Relaxed structures: P21/c Pt5Se4(001) on Fm-3m Cu(111)

2 cells of Pt5Se4(001) on 11 of Cu(111), with [100] along [2-31]; the film is strained by +2.6% and −3.4% in the plane and +0.8% along its normal. The learned potential PET-MAD placed the film on the substrate, for up to three pairs of terminations. DFT then relaxed up to 6 Å on each side of the interface, with the rest of the substrate held and the rest of the film rigid, and the same atoms of each slab alone.

The interface (66 Cu, 30 Pt and 24 Se atoms), relaxed in r2SCAN+rVV10:
120
Lattice="-1.262 6.5574 0 -8.8338 -2.1858 0 0 0 40.32" pbc="T T F"
Cu -7.571 -1.462 6.802
Cu -8.833 0.724 6.802
Cu -6.309 0.724 6.802
Cu -3.785 0.724 6.802
Cu -1.261 0.724 6.802
Cu -7.571 2.909 6.802
Cu -5.047 2.909 6.802
Cu -2.523 2.909 6.802
Cu -6.309 5.095 6.802
Cu -3.785 5.095 6.802
Cu -1.261 5.095 6.802
Cu -8.834 -0.734 8.829
Cu -6.31 -0.734 8.829
Cu -3.786 -0.734 8.829
Cu -7.572 1.452 8.829
Cu -5.048 1.452 8.829
Cu -2.524 1.452 8.829
Cu -8.834 3.638 8.829
Cu -6.31 3.638 8.829
Cu -3.786 3.638 8.829
Cu -1.262 3.638 8.829
Cu -2.524 5.824 8.829
Cu -8.829 -2.184 10.862
Cu -7.567 0.002 10.862
Cu -5.043 0.002 10.862
Cu -2.519 0.002 10.862
Cu -8.829 2.188 10.862
Cu -6.305 2.188 10.862
Cu -3.781 2.188 10.862
Cu -1.257 2.188 10.862
Cu -7.567 4.374 10.862
Cu -5.043 4.374 10.862
Cu -2.519 4.374 10.862
Cu -7.562 -1.469 12.926
Cu -8.833 0.731 12.912
Cu -6.316 0.719 12.922
Cu -3.8 0.724 12.906
Cu -1.257 0.724 12.894
Cu -7.576 2.91 12.929
Cu -5.055 2.921 12.927
Cu -2.53 2.917 12.899
Cu -6.316 5.096 12.92
Cu -3.785 5.105 12.914
Cu -1.259 5.108 12.92
Cu -8.822 -0.741 14.927
Cu -2.532 1.434 14.907
Cu -1.268 3.645 14.936
Cu -6.307 -0.754 15.008
Cu -3.798 -0.744 14.957
Cu -7.576 1.443 14.986
Cu -5.064 1.446 14.953
Cu -8.825 3.628 15.01
Cu -6.328 3.639 14.992
Cu -3.775 3.649 14.953
Cu -2.515 5.827 14.975
Cu -1.291 2.141 16.878
Cu -3.758 2.206 16.92
Cu -8.825 -2.183 17.003
Cu -7.558 0.005 17.019
Cu -5.04 -0.004 17.016
Cu -2.512 -0.02 16.972
Cu -8.83 2.156 17.032
Cu -6.304 2.176 17.021
Cu -5.027 4.358 16.986
Cu -2.501 4.367 17.028
Cu -7.557 4.353 17.133
Pt -9.18 0.494 19.112
Pt -4.811 1.576 19.128
Se -7.455 -1.183 19.226
Se -3.049 -0.042 19.285
Se -6.537 3.235 19.387
Se -2.123 4.273 19.429
Pt -6.056 0.096 20.917
Pt -1.613 1.218 20.917
Pt -9.822 3.718 20.922
Pt -5.38 4.829 20.922
Pt -7.905 1.936 20.967
Pt -3.506 2.991 20.986
Se -7.11 -1.535 22.446
Se -9.346 0.624 22.445
Se -2.675 -0.429 22.457
Se -4.961 1.692 22.451
Pt -6.64 3.392 22.806
Pt -2.227 4.474 22.815
Pt -8.221 -0.456 24.498
Pt -3.804 0.637 24.498
Se -7.294 1.81 24.848
Se -2.877 2.902 24.848
Se -5.998 4.913 24.797
Se -1.581 6.006 24.797
Pt -6.542 -1.173 26.408
Pt -2.125 -0.08 26.408
Pt -5.489 1.353 26.429
Pt -1.073 2.446 26.429
Pt -8.864 2.787 26.436
Pt -4.447 3.88 26.436
Se -8.105 -0.195 28.006
Se -3.688 0.898 28.006
Se -6.251 4.354 28.048
Se -1.835 5.447 28.048
Pt -7.186 2.076 28.35
Pt -2.77 3.169 28.35
Pt -8.765 -1.774 30.038
Pt -4.349 -0.681 30.038
Se -6.037 1.016 30.399
Se -1.62 2.109 30.399
Se -8.288 3.159 30.393
Se -3.871 4.252 30.393
Pt -7.527 -0.353 31.867
Pt -3.11 0.74 31.867
Pt -9.321 1.554 31.927
Pt -4.904 2.647 31.927
Pt -6.846 4.448 31.954
Pt -2.429 5.541 31.954
Se -8.892 -1.606 33.479
Se -4.475 -0.513 33.479
Pt -6.213 1.143 33.581
Pt -1.797 2.236 33.581
Se -7.936 2.798 33.592
Se -3.519 3.891 33.592

The strained slab of P21/c Pt5Se4(001) alone (30 Pt and 24 Se atoms), relaxed in r2SCAN+rVV10:
54
Lattice="-1.262 6.5574 0 -8.8338 -2.1858 0 0 0 28" pbc="T T F"
Se -7.456 -1.155 6.835
Se -3.039 -0.062 6.836
Pt -9.192 0.476 6.797
Pt -4.775 1.569 6.797
Se -6.493 3.228 6.976
Se -2.076 4.321 6.976
Pt -6.054 0.094 8.495
Pt -1.637 1.187 8.495
Pt -7.884 1.959 8.55
Pt -3.467 3.051 8.55
Pt -9.801 3.751 8.485
Pt -5.384 4.844 8.485
Se -7.093 -1.511 10.019
Se -2.676 -0.418 10.019
Se -9.351 0.623 10.031
Se -4.934 1.716 10.031
Pt -6.623 3.411 10.379
Pt -2.206 4.504 10.379
Pt -8.207 -0.442 12.073
Pt -3.791 0.651 12.073
Se -7.281 1.824 12.423
Se -2.864 2.916 12.423
Se -5.985 4.927 12.372
Se -1.568 6.019 12.372
Pt -6.528 -1.159 13.983
Pt -2.111 -0.067 13.983
Pt -5.476 1.367 14.004
Pt -1.059 2.46 14.004
Pt -8.851 2.8 14.011
Pt -4.434 3.893 14.011
Se -8.091 -0.181 15.581
Se -3.675 0.912 15.581
Se -6.238 4.368 15.623
Se -1.821 5.461 15.623
Pt -7.173 2.09 15.925
Pt -2.756 3.183 15.925
Pt -8.752 -1.76 17.613
Pt -4.335 -0.667 17.613
Se -6.024 1.03 17.974
Se -1.607 2.123 17.974
Se -8.275 3.173 17.968
Se -3.858 4.266 17.968
Pt -7.513 -0.339 19.442
Pt -3.096 0.754 19.442
Pt -9.308 1.568 19.502
Pt -4.891 2.661 19.502
Pt -6.833 4.462 19.529
Pt -2.416 5.554 19.529
Se -8.879 -1.592 21.053
Se -4.462 -0.499 21.053
Pt -6.2 1.157 21.156
Pt -1.783 2.249 21.156
Se -7.923 2.812 21.167
Se -3.506 3.905 21.167
